Relaxed structures from a DFT study of the N vacancy at the threading screw (c-type) dislocation in GaN (P63mc)

They can include metastable forms and reference structures, such as a clean host or a free molecule. Learned potentials proposed many of the starting structures, and made any amorphous part.

The defect in the dipole's cell (Ga336N335, charge -1), relaxed in r2SCAN:
671
Lattice="17.5781 -19.2567 2.5678 20.6375 19.2567 -2.5087 0 0 10.3674" pbc="T T T"
N 15.393 13.291 -1.381
N 16.969 10.533 -1.333
N 23.314 10.564 -1.311
N 24.9 13.327 -1.3
N 20.141 10.552 -1.243
N 18.555 13.309 -1.187
N 21.728 13.323 -1.165
N 20.134 16.081 -0.952
N 23.303 16.091 -0.996
Ga 13.749 8.705 -0.907
Ga 26.523 8.722 -0.907
Ga 15.351 11.453 -0.789
Ga 15.341 5.954 -0.651
Ga 24.924 5.988 -0.693
Ga 16.942 8.705 -0.677
Ga 23.33 8.728 -0.675
Ga 24.928 11.473 -0.742
Ga 20.136 8.719 -0.598
Ga 18.539 11.46 -0.616
Ga 21.734 11.47 -0.601
Ga 16.943 14.208 -0.567
Ga 18.538 5.967 -0.505
Ga 21.732 5.979 -0.514
Ga 20.133 14.213 -0.462
Ga 23.326 14.22 -0.515
N 4.255 3.242 -0.255
Ga 16.947 3.217 -0.32
Ga 20.138 3.229 -0.272
Ga 23.325 3.244 -0.344
Ga 18.534 16.959 -0.247
Ga 21.714 16.965 -0.231
Ga 12.196 0.463 0.022
Ga 15.379 0.469 -0.004
Ga 18.56 0.474 0.012
Ga 21.73 0.49 0.023
Ga 24.894 0.507 -0.004
N 32.814 3.199 -0.034
N 7.499 3.233 0.059
N 9.266 0.389 0.233
Ga 2.637 2.289 0.224
Ga 17.003 -2.284 0.328
Ga 23.383 -2.26 0.407
Ga 5.831 2.287 0.35
Ga 34.457 2.263 0.357
N 31.229 5.971 0.43
N 28.27 -3.155 0.534
Ga 13.823 -2.285 0.481
N 9.052 5.953 0.508
Ga 26.59 -2.214 0.635
Ga 31.225 2.215 0.61
N 29.613 3.233 0.555
N 10.618 8.707 0.707
N 29.655 8.73 0.708
N 29.796 -5.948 0.832
Ga 24.983 -5.012 0.799
N 8.951 -3.149 0.77
N 10.739 3.217 0.812
Ga 32.856 4.998 0.806
N 7.432 -5.928 0.908
Ga 12.242 -5.028 0.901
Ga 10.634 -2.247 0.934
Ga 9.051 2.387 0.874
Ga 7.394 5.034 0.875
N 28.057 5.969 0.886
N 12.219 5.949 0.979
N 13.79 8.702 1.049
N 26.484 8.734 1.049
Ga 10.649 -7.778 1.125
Ga 26.57 -7.774 1.096
Ga 28.161 -4.978 1.216
N 31.437 -3.195 1.166
Ga 8.985 7.782 1.158
N 15.392 11.44 1.164
N 24.9 11.497 1.214
N 5.82 -3.166 1.309
N 26.418 3.247 1.329
Ga 29.703 4.995 1.255
N 15.367 5.925 1.305
N 24.883 5.98 1.262
N 16.962 8.69 1.277
N 23.306 8.731 1.279
N 18.553 11.467 1.338
Ga 9.064 -4.99 1.353
N 13.795 3.141 1.444
Ga 10.581 5.027 1.396
N 18.544 5.937 1.45
N 21.719 5.954 1.44
N 20.134 8.71 1.356
N 21.724 11.484 1.353
N 16.977 14.227 1.388
N 23.312 14.253 1.44
Ga 7.479 -7.777 1.483
Ga 29.74 -7.78 1.463
N 34.551 -3.181 1.521
Ga 12.162 7.791 1.546
Ga 28.115 7.793 1.513
N 20.14 14.238 1.492
Ga 29.841 -2.174 1.593
N 16.961 3.17 1.637
N 23.296 3.19 1.612
Ga 31.346 -5.037 1.705
N 7.168 -0.373 1.659
Ga 27.953 2.068 1.702
N 20.134 3.185 1.684
Ga 13.755 10.544 1.658
Ga 26.524 10.561 1.701
N 18.551 16.996 1.708
N 21.719 17.003 1.724
Ga 5.88 -5.035 1.776
N 1.047 -0.41 1.845
N 4.176 -0.391 1.8
N 33.013 -0.387 1.836
Ga 26.521 5.077 1.793
Ga 15.344 7.788 1.846
Ga 24.925 7.82 1.833
Ga 7.4 -2.255 1.884
N 36.12 -0.413 1.908
Ga 13.748 5.032 1.875
Ga 16.95 10.531 1.899
Ga 23.333 10.564 1.92
Ga 15.37 13.26 1.852
Ga 24.931 13.316 1.929
N 29.883 -0.321 2.015
N 12.247 0.293 1.977
N 15.404 0.398 1.952
N 18.569 0.422 1.968
N 21.732 0.435 1.982
N 24.902 0.419 1.977
Ga 18.542 7.795 2
Ga 21.736 7.81 1.997
Ga 20.139 10.551 1.987
Ga 18.543 13.293 2.043
Ga 12.225 2.222 2.057
Ga 16.944 5.047 2.103
Ga 23.334 5.07 2.073
Ga 21.734 13.305 2.065
N 18.62 -16.021 2.24
Ga 4.255 -2.281 2.182
Ga 32.938 -2.286 2.15
N 2.629 2.353 2.181
Ga 20.139 5.058 2.164
Ga 23.325 16.057 2.231
N 15.409 -16.027 2.285
N 17.009 -2.336 2.283
N 20.195 -2.325 2.274
Ga 8.807 0.343 2.306
Ga 15.373 2.291 2.323
Ga 24.916 2.347 2.268
N 34.467 2.348 2.318
N 5.81 2.381 2.3
Ga 20.128 16.045 2.277
N 13.833 -2.361 2.433
N 23.39 -2.319 2.371
Ga 18.551 2.305 2.404
Ga 21.731 2.322 2.405
N 17.004 -13.289 2.489
N 20.215 -13.284 2.506
N 18.607 -5.072 2.49
N 21.804 -5.065 2.548
N 13.789 -13.297 2.628
N 18.608 -10.549 2.601
N 17.008 -7.815 2.627
N 20.209 -7.808 2.621
N 15.415 -5.082 2.582
N 26.61 -2.344 2.62
Ga 2.614 0.463 2.583
Ga 5.723 0.474 2.581
Ga 31.475 0.494 2.643
N 31.262 2.396 2.59
N 23.427 -13.288 2.692
N 15.401 -10.556 2.671
N 21.814 -10.546 2.686
Ga 16.992 -0.453 2.706
Ga 20.153 -0.443 2.715
Ga 34.541 0.448 2.672
Ga 37.682 0.456 2.657
Ga 17.019 -16.973 2.787
N 13.81 -7.819 2.784
N 23.409 -7.804 2.766
N 24.998 -5.066 2.757
Ga 13.839 -0.46 2.754
Ga 23.29 -0.427 2.758
N 8.966 2.27 2.829
N 7.424 5.062 2.829
N 32.85 5.078 2.764
N 25.014 -10.551 2.924
N 12.199 -10.54 2.887
N 12.23 -5.093 2.853
N 10.679 -2.422 2.894
Ga 26.236 -0.543 2.941
Ga 18.607 -14.222 3.05
Ga 18.605 -3.203 2.985
Ga 21.784 -3.194 3.033
Ga 4.206 3.214 2.972
Ga 15.413 -14.231 3.104
Ga 21.794 -14.22 3.144
N 10.608 -7.774 3.083
N 26.597 -7.803 3.053
Ga 15.438 -3.213 3.067
Ga 10.716 -0.537 3.106
N 9.031 7.77 3.116
Ga 17.012 -11.476 3.226
Ga 20.199 -11.467 3.238
Ga 17.022 -5.966 3.204
Ga 20.201 -5.954 3.19
N 28.18 -5.071 3.173
Ga 24.963 -3.203 3.218
Ga 32.876 3.194 3.186
N 29.624 4.995 3.218
Ga 15.425 -8.728 3.332
Ga 18.609 -8.716 3.255
Ga 21.792 -8.71 3.329
Ga 23.379 -5.951 3.328
N 9.011 -4.993 3.315
Ga 7.379 3.181 3.271
Ga 13.821 -11.483 3.366
Ga 23.383 -11.467 3.406
N 7.433 -7.755 3.44
N 29.782 -7.795 3.42
Ga 13.849 -5.981 3.377
Ga 12.3 -3.245 3.361
N 10.626 4.974 3.358
N 29.887 -2.558 3.521
N 12.203 7.757 3.504
N 28.067 7.781 3.472
Ga 10.647 -11.481 3.65
Ga 12.236 -8.715 3.554
Ga 24.972 -8.713 3.551
Ga 26.551 -5.961 3.632
N 13.788 10.534 3.615
Ga 10.653 -5.941 3.716
N 31.42 -5.095 3.654
N 5.847 -4.981 3.735
N 27.925 2.129 3.665
Ga 29.619 3.117 3.72
N 26.459 5.028 3.75
Ga 8.979 5.929 3.732
Ga 31.274 5.913 3.653
N 26.489 10.558 3.657
Ga 28.178 -3.249 3.766
N 7.432 -2.172 3.843
N 13.793 4.989 3.833
N 15.374 7.768 3.802
N 24.894 7.799 3.789
N 15.378 13.306 3.805
Ga 9.062 -8.704 3.882
Ga 28.149 -8.71 3.884
Ga 29.734 -0.684 3.945
Ga 10.572 8.705 3.934
Ga 29.7 8.703 3.934
N 16.965 10.539 3.852
N 20.139 10.554 3.941
N 23.313 10.562 3.874
N 24.899 13.326 3.885
Ga 9.079 -3.17 3.975
N 12.24 2.178 4.003
Ga 10.565 3.141 4.004
N 23.3 5.04 4.028
N 18.55 7.783 3.953
N 21.723 7.797 3.95
N 18.548 13.315 3.997
N 21.724 13.324 4.02
Ga 29.747 -5.958 4.052
Ga 7.478 -5.936 4.136
N 32.975 -2.263 4.103
N 4.26 -2.232 4.138
N 16.962 5.015 4.057
N 20.134 5.031 4.118
Ga 28.116 5.942 4.117
N 24.851 2.269 4.222
Ga 12.152 5.937 4.206
N 20.121 16.085 4.232
N 23.297 16.092 4.188
N 15.378 2.249 4.277
Ga 13.748 8.706 4.277
Ga 26.526 8.715 4.276
Ga 31.379 -3.298 4.418
N 18.55 2.267 4.358
N 21.716 2.278 4.359
Ga 15.345 11.461 4.395
Ga 24.929 11.47 4.442
Ga 5.898 -3.179 4.534
N 2.654 0.503 4.536
N 5.855 0.537 4.513
Ga 26.522 3.212 4.496
Ga 15.341 5.955 4.532
Ga 24.929 5.977 4.492
Ga 16.94 8.709 4.506
Ga 23.333 8.724 4.509
N 31.315 0.44 4.647
N 34.509 0.484 4.628
N 37.686 0.494 4.611
Ga 20.136 8.72 4.586
Ga 18.536 11.464 4.568
Ga 21.733 11.47 4.583
Ga 16.935 14.217 4.616
N 17.02 -16.913 4.745
Ga 34.517 -3.218 4.743
N 13.773 -0.509 4.711
N 16.969 -0.491 4.66
N 20.144 -0.482 4.669
N 23.295 -0.474 4.711
Ga 13.739 3.203 4.666
Ga 18.538 5.968 4.679
Ga 21.733 5.98 4.669
Ga 20.129 14.215 4.722
Ga 23.324 14.22 4.669
N 26.341 -0.498 4.818
Ga 23.323 3.248 4.841
N 18.593 -3.228 4.94
Ga 7.509 -0.405 4.899
Ga 28.024 0.424 4.89
N 4.255 3.243 4.929
Ga 16.947 3.218 4.864
Ga 20.136 3.231 4.914
Ga 18.517 16.961 4.939
N 18.609 -14.171 5.005
N 15.389 -3.234 5.024
N 21.796 -3.222 4.989
Ga 4.263 -0.449 5.035
Ga 21.707 16.965 4.953
N 15.41 -14.175 5.06
N 21.805 -14.164 5.098
N 20.208 -5.964 5.145
Ga 1.063 -0.46 5.076
Ga 32.886 -0.484 5.079
Ga 36.092 -0.47 5.139
N 10.466 -0.407 5.087
N 32.814 3.214 5.147
N 17.007 -11.441 5.18
N 20.21 -11.436 5.191
N 18.609 -8.703 5.209
N 17.003 -5.969 5.158
N 25.001 -3.225 5.177
Ga 12.195 0.463 5.206
Ga 15.378 0.469 5.181
Ga 18.556 0.474 5.199
Ga 21.717 0.491 5.219
Ga 24.837 0.547 5.249
N 7.499 3.233 5.243
N 13.804 -11.445 5.321
N 15.403 -8.708 5.286
N 21.813 -8.704 5.284
N 13.794 -5.968 5.334
N 23.413 -5.964 5.284
N 12.166 -3.209 5.324
N 23.411 -11.446 5.361
N 9.265 0.389 5.417
Ga 2.636 2.29 5.409
Ga 15.423 -16.056 5.512
Ga 18.607 -16.048 5.469
N 12.196 -8.709 5.511
N 25.014 -8.715 5.508
Ga 17.001 -2.285 5.512
Ga 20.185 -2.278 5.503
Ga 5.831 2.288 5.534
Ga 34.454 2.265 5.54
N 10.602 -11.478 5.608
N 26.614 -5.955 5.592
Ga 23.371 -2.262 5.595
N 31.222 5.951 5.612
Ga 17.01 -13.303 5.719
Ga 20.194 -13.295 5.735
N 10.59 -5.94 5.676
Ga 18.605 -5.037 5.72
N 28.227 -3.165 5.722
Ga 13.821 -2.286 5.665
Ga 31.238 2.213 5.748
N 29.546 3.178 5.702
N 9.053 5.955 5.692
Ga 18.605 -10.546 5.832
N 9.019 -8.707 5.839
N 28.196 -8.723 5.842
Ga 15.421 -5.043 5.812
Ga 21.792 -5.029 5.778
Ga 13.824 -13.309 5.853
Ga 23.377 -13.3 5.919
Ga 15.418 -10.553 5.9
Ga 21.791 -10.542 5.916
Ga 17.014 -7.796 5.857
Ga 20.201 -7.788 5.851
Ga 26.542 -2.258 5.877
N 10.619 8.711 5.891
N 29.652 8.724 5.891
Ga 13.827 -7.8 6.015
Ga 23.387 -7.786 5.997
N 29.786 -5.947 6.011
Ga 24.973 -5.021 5.996
N 8.949 -3.15 5.954
N 10.739 3.218 5.996
Ga 32.862 5.002 5.997
Ga 12.229 -10.561 6.114
N 7.431 -5.93 6.093
Ga 12.241 -5.03 6.085
Ga 10.633 -2.248 6.118
Ga 9.051 2.387 6.058
Ga 7.394 5.035 6.059
N 28.058 5.957 6.071
Ga 24.978 -10.55 6.153
N 12.22 5.95 6.163
N 13.791 8.703 6.233
N 26.485 8.727 6.232
Ga 10.647 -7.781 6.309
Ga 26.566 -7.778 6.283
Ga 8.986 7.784 6.342
N 15.39 11.448 6.347
Ga 28.15 -4.99 6.405
N 31.37 -3.157 6.357
Ga 29.703 4.979 6.423
N 24.896 5.955 6.445
N 24.901 11.494 6.397
Ga 9.063 -4.991 6.537
N 5.817 -3.167 6.493
N 26.478 3.168 6.453
N 15.368 5.925 6.489
N 16.962 8.691 6.46
N 20.136 8.708 6.54
N 23.312 8.721 6.462
N 18.554 11.466 6.521
N 21.727 11.48 6.536
Ga 29.739 -7.779 6.646
N 13.797 3.141 6.628
Ga 10.581 5.028 6.58
N 18.547 5.936 6.634
N 21.725 5.948 6.624
N 16.981 14.228 6.569
N 23.314 14.251 6.623
Ga 7.478 -7.78 6.667
N 34.522 -3.167 6.701
Ga 12.162 7.793 6.73
Ga 28.115 7.784 6.699
N 20.143 14.237 6.675
Ga 29.738 -2.171 6.757
N 7.165 -0.374 6.843
N 16.967 3.169 6.821
N 23.329 3.182 6.799
Ga 13.756 10.545 6.843
Ga 31.325 -5.022 6.885
N 28.239 0.348 6.873
N 20.147 3.181 6.869
Ga 26.524 10.556 6.884
N 18.56 16.996 6.891
N 21.723 17.002 6.907
Ga 5.878 -5.036 6.96
N 1.032 -0.409 7.03
N 4.17 -0.391 6.984
N 32.884 -0.374 7.047
Ga 28.126 2.298 6.953
Ga 26.529 5.039 6.957
Ga 15.345 7.788 7.03
Ga 24.932 7.805 7.016
Ga 15.369 13.269 7.035
Ga 7.398 -2.256 7.068
N 36.077 -0.41 7.094
N 15.408 0.397 7.137
Ga 13.749 5.032 7.058
Ga 16.95 10.533 7.081
Ga 23.335 10.558 7.102
Ga 24.932 13.313 7.112
N 12.249 0.293 7.161
N 18.581 0.421 7.154
N 21.766 0.427 7.174
N 24.973 0.42 7.194
Ga 12.227 2.222 7.242
Ga 18.543 7.795 7.183
Ga 21.739 7.806 7.18
Ga 20.141 10.549 7.171
Ga 18.544 13.291 7.226
Ga 21.736 13.302 7.248
Ga 32.904 -2.283 7.34
N 29.525 -0.273 7.252
Ga 16.947 5.046 7.287
Ga 20.143 5.055 7.349
Ga 23.339 5.061 7.262
N 18.618 -16.02 7.425
Ga 4.252 -2.281 7.366
N 2.624 2.353 7.364
Ga 23.327 16.056 7.414
N 15.406 -16.027 7.469
N 17.012 -2.336 7.467
N 20.202 -2.324 7.459
Ga 8.806 0.343 7.49
Ga 15.377 2.291 7.507
Ga 24.954 2.329 7.475
N 34.445 2.348 7.498
N 5.808 2.381 7.483
Ga 20.134 16.044 7.46
N 13.834 -2.361 7.617
N 23.407 -2.317 7.552
Ga 18.559 2.304 7.588
Ga 21.751 2.315 7.587
N 17.004 -13.289 7.673
N 20.215 -13.282 7.69
N 18.61 -5.071 7.674
N 21.809 -5.06 7.732
N 31.217 2.434 7.743
N 13.789 -13.295 7.811
N 18.609 -10.548 7.785
N 17.008 -7.814 7.81
N 20.211 -7.805 7.805
N 15.415 -5.082 7.766
N 26.64 -2.321 7.834
Ga 2.605 0.463 7.766
Ga 5.72 0.474 7.764
Ga 37.659 0.455 7.839
Ga 31.346 0.551 7.839
N 23.428 -13.285 7.877
N 15.401 -10.556 7.854
N 21.816 -10.543 7.871
Ga 13.842 -0.46 7.938
Ga 17 -0.452 7.889
Ga 20.176 -0.442 7.899
Ga 23.37 -0.425 7.943
Ga 34.483 0.449 7.852
Ga 17.017 -16.972 7.972
N 13.809 -7.821 7.968
N 23.413 -7.796 7.952
N 12.23 -5.094 8.037
N 25.009 -5.04 7.951
Ga 26.626 -0.396 7.991
N 8.965 2.27 8.013
N 7.423 5.062 8.012
N 32.845 5.078 7.953
N 12.195 -10.546 8.07
N 25.017 -10.545 8.109
N 10.679 -2.423 8.078
Ga 18.607 -14.221 8.234
N 26.603 -7.789 8.239
Ga 18.611 -3.201 8.169
Ga 21.8 -3.186 8.216
Ga 4.204 3.213 8.155
Ga 15.413 -14.23 8.289
Ga 21.794 -14.218 8.328
N 10.607 -7.777 8.267
Ga 15.44 -3.213 8.251
Ga 10.716 -0.537 8.289
N 9.031 7.771 8.3
Ga 17.013 -11.475 8.41
Ga 20.201 -11.465 8.421
Ga 18.611 -8.714 8.439
Ga 17.023 -5.965 8.387
Ga 20.206 -5.951 8.374
N 28.208 -5.047 8.362
Ga 25.004 -3.154 8.413
Ga 32.853 3.19 8.373
N 29.631 5.047 8.383
Ga 15.426 -8.727 8.516
Ga 21.796 -8.705 8.513
Ga 23.391 -5.937 8.512
N 9.011 -4.995 8.498
Ga 12.3 -3.245 8.544
Ga 7.378 3.181 8.454
N 10.626 4.974 8.542
Ga 13.821 -11.482 8.55
Ga 23.385 -11.464 8.59
N 7.433 -7.759 8.624
N 29.786 -7.79 8.603
Ga 13.849 -5.982 8.561
Ga 12.234 -8.718 8.737
Ga 24.977 -8.705 8.735
N 29.932 -2.418 8.722
N 12.202 7.756 8.688
N 28.065 7.796 8.655
Ga 10.643 -11.489 8.832
Ga 26.565 -5.938 8.815
N 31.414 -5.071 8.834
Ga 31.279 5.938 8.84
N 13.79 10.532 8.799
N 26.488 10.563 8.84
Ga 10.653 -5.943 8.9
N 5.848 -4.983 8.918
Ga 28.217 -3.213 8.942
N 27.94 2.302 8.872
N 26.448 5.049 8.914
Ga 8.979 5.929 8.915
N 7.433 -2.173 9.027
Ga 29.624 3.22 9.005
N 13.793 4.989 9.016
N 15.374 7.767 8.986
N 24.891 7.807 8.97
Ga 9.062 -8.708 9.065
Ga 28.152 -8.705 9.068
N 18.551 7.781 9.136
N 21.723 7.796 9.134
Ga 10.572 8.706 9.117
Ga 29.701 8.71 9.119
Ga 29.754 -5.956 9.243
Ga 9.08 -3.171 9.158
N 12.24 2.178 9.187
Ga 10.564 3.14 9.188
N 16.962 5.015 9.241
N 23.299 5.039 9.215
Ga 7.479 -5.938 9.319
N 33.002 -2.261 9.285
N 4.261 -2.233 9.321
N 20.134 5.029 9.302
Ga 28.106 5.961 9.296
Ga 29.692 -0.613 9.384
N 24.87 2.281 9.425
Ga 12.152 5.937 9.39
N 15.378 2.249 9.46
N 18.551 2.267 9.542
N 21.719 2.278 9.539
Ga 31.396 -3.277 9.602
Ga 5.899 -3.18 9.718
N 2.656 0.503 9.718
N 5.856 0.536 9.696
Ga 26.519 3.264 9.739
N 16.971 -0.49 9.843
N 31.335 0.433 9.79
N 34.522 0.492 9.797
N 37.691 0.495 9.791
Ga 13.739 3.203 9.85
N 17.011 -16.915 9.928
Ga 34.531 -3.222 9.932
N 13.774 -0.509 9.894
N 20.15 -0.481 9.852
N 23.308 -0.476 9.894
N 26.428 -0.482 9.949
N 18.596 -3.227 10.124
Ga 7.51 -0.405 10.082
N 15.406 -14.179 10.244
N 18.607 -14.173 10.188
N 15.391 -3.234 10.207
N 21.803 -3.219 10.173
Ga 32.913 -0.487 10.248
Ga 4.264 -0.45 10.218
N 21.804 -14.165 10.282
N 17.004 -5.968 10.341
N 20.211 -5.963 10.328
Ga 1.066 -0.46 10.258
Ga 36.098 -0.468 10.319
N 10.467 -0.407 10.269
Ga 28 0.641 10.254
N 17.007 -11.442 10.364
N 20.21 -11.437 10.375
N 18.61 -8.703 10.392
N 25.021 -3.208 10.372
N 13.804 -11.445 10.505
N 23.412 -11.446 10.545
N 15.404 -8.707 10.47
N 21.815 -8.702 10.467
N 13.796 -5.966 10.517
N 23.419 -5.96 10.468
N 12.167 -3.209 10.507
Ga 15.411 -16.061 10.696
Ga 18.601 -16.05 10.652
N 12.199 -8.704 10.693
N 25.017 -8.712 10.691
Ga 20.19 -2.277 10.684
N 10.607 -11.461 10.788
N 26.625 -5.949 10.773
Ga 17.008 -13.305 10.902
Ga 20.193 -13.296 10.918
N 10.591 -5.938 10.859
Ga 18.607 -5.036 10.903
Ga 13.823 -13.31 11.039
Ga 18.605 -10.547 11.015
N 9.02 -8.702 11.022
N 28.198 -8.722 11.025
Ga 17.015 -7.795 11.041
Ga 20.202 -7.788 11.034
Ga 15.423 -5.042 10.996
Ga 21.796 -5.027 10.959
Ga 23.377 -13.3 11.102
Ga 15.419 -10.554 11.084
Ga 21.792 -10.542 11.099
Ga 13.83 -7.798 11.198
Ga 23.39 -7.783 11.178
Ga 12.234 -10.553 11.297
Ga 24.979 -10.549 11.336
